Relaxed crystal structures

Ta3Se2S4 (C2/m), relaxed in r2SCAN+rVV10:
{"group": "C2/m", "cell": {"a": 13.382, "b": 3.404, "c": 8.665, "beta": 110.98}, "sites": [["Ta", "2a", 0, 0, 0], ["Ta", "4i", 0.3443, 0, 0.6853], ["S", "4i", 0.2977, 0, 0.3714], ["S", "4i", 0.3587, 0, 0.9689], ["Se", "4i", 0.0104, 0, 0.3079]]}

Nb3Se2S4 (C2/m), relaxed in r2SCAN+rVV10:
{"group": "C2/m", "cell": {"a": 13.319, "b": 3.411, "c": 8.641, "beta": 110.5}, "sites": [["Nb", "2a", 0, 0, 0], ["Nb", "4i", 0.3435, 0, 0.6845], ["S", "4i", 0.2991, 0, 0.3697], ["S", "4i", 0.3576, 0, 0.9697], ["Se", "4i", 0.0096, 0, 0.3088]]}

NbTe2 (C2/m), relaxed in r2SCAN+rVV10:
{"group": "C2/m", "cell": {"a": 14.75, "b": 3.677, "c": 9.444, "beta": 110.59}, "sites": [["Nb", "2a", 0, 0, 0], ["Nb", "4i", 0.362, 0, 0.7106], ["Te", "4i", 0.2956, 0, 0.381], ["Te", "4i", 0.3516, 0, 0.9874], ["Te", "4i", 0.004, 0, 0.3067]]}
